Relaxed point defects in ZrGe2O6 (P42/mnm)

Each is one defect in a periodic cell, named by the atoms that it adds and removes. Nearby atoms may have rearranged, and its site needn't be the most stable one. Unless it was free, the lattice is the bulk crystal's, which may come from another functional.

One O vacancy (Ge20O59Zr10), relaxed in r2SCAN:
89
Lattice="4.5836 0 -8.9836 -4.5836 9.1671 0 18.3342 -13.7507 0" pbc="T T T"
O 19.759 -7.641 -8.975
O 15.232 -3.16 -8.967
O 7.674 -1.427 -8.98
O 3.12 3.1 -8.98
Zr 4.624 4.551 -8.975
Zr 13.696 -4.628 -8.947
O 7.656 3.061 -8.909
Ge 20.609 -11.431 -7.492
Ge 15.997 -6.914 -7.513
Ge 6.882 -2.285 -7.484
Ge 11.475 -2.295 -7.485
O 19.25 -10.087 -7.395
O 17.38 -8.242 -7.381
O 14.719 -5.507 -7.385
O 12.852 -3.612 -7.366
O 10.13 -0.974 -7.384
O 8.333 0.847 -7.378
Ge 6.756 2.084 -7.444
O 3.619 5.558 -7.398
O 5.529 -0.848 -7.308
O 3.73 0.94 -7.314
O 5.446 3.761 -7.337
O 19.749 -12.366 -6.096
O 15.105 -7.831 -6.115
O 16.909 -6.034 -6.082
O 10.535 -3.199 -6.059
O 7.818 -1.392 -6.077
O 12.402 -1.345 -6.096
O 3.185 3.263 -6.123
O 1.324 5.961 -6.106
Ge 18.32 -9.162 -5.993
Ge 9.148 -4.523 -5.999
Ge 4.392 -0.18 -5.975
Ge 9.182 -0.056 -6.002
O 12.567 -5.772 -5.872
Ge 13.843 -4.508 -5.945
Zr 11.529 -6.792 -4.587
O 17.497 -8.339 -4.48
O 9.945 -5.455 -4.514
O 8.327 -3.767 -4.481
Zr 6.847 -2.321 -4.491
Zr 11.507 -2.272 -4.482
O 5.429 -0.786 -4.538
O 10.021 -0.798 -4.478
O 8.304 0.798 -4.526
O 3.804 0.863 -4.541
Zr 2.344 2.375 -4.477
O 0.824 3.775 -4.488
Zr 15.934 -6.968 -4.445
O 14.702 -5.323 -4.449
O 13.043 -3.633 -4.444
Ge 9.197 -4.585 -2.984
Ge 13.81 -4.535 -2.993
Ge 4.611 0.021 -3.007
Ge 9.123 -0.028 -3
Ge -0.019 4.598 -2.975
O 12.401 -5.932 -2.947
O 5.938 -3.227 -2.876
O 10.537 -3.235 -2.905
O 7.808 -1.383 -2.906
O 1.408 1.392 -2.887
O 5.96 1.383 -2.933
O -1.341 7.803 -2.926
O 16.957 -10.504 -2.847
O 15.073 -7.823 -2.836
O 3.244 3.234 -2.847
O 14.659 -10.121 -1.595
O 12.797 -8.245 -1.634
O 10.109 -5.509 -1.595
O 14.685 -5.509 -1.615
O 8.25 -3.658 -1.6
O 12.816 -3.658 -1.611
O 5.543 -0.941 -1.636
O 3.683 0.927 -1.621
O 0.932 3.662 -1.616
O -0.947 5.543 -1.579
Ge 11.443 -6.879 -1.55
Ge 6.891 -2.3 -1.492
Ge 11.437 -2.303 -1.483
Ge 2.305 2.28 -1.487
Ge -2.272 6.901 -1.49
O 1.434 1.412 -0.093
Zr 13.739 -9.138 -0.012
O 10.623 -7.702 -0.034
O 12.297 -6.089 -0.015
Zr 13.715 -4.604 -0.014
O 6.077 -3.133 -0.002
O 7.702 -1.453 -0.009
Zr 4.605 -0.021 -0.019
